Relaxed crystal structures

CdAl2O4 (R3m), relaxed in r2SCAN:
{"group": "R3m", "cell": {"a": 5.674, "c": 16.294}, "sites": [["Al", "3a", 0, 0, 0.125], ["Cd", "3a", 0, 0, 0.9492], ["Cd", "3a", 0, 0, 0.6031], ["Al", "9b", 0.4952, 0.5048, 0.1], ["O", "3a", 0, 0, 0.3769], ["O", "3a", 0, 0, 0.8237], ["O", "9b", 0.1711, 0.8289, 0.1672], ["O", "9b", 0.8339, 0.1661, 1.0427]]}
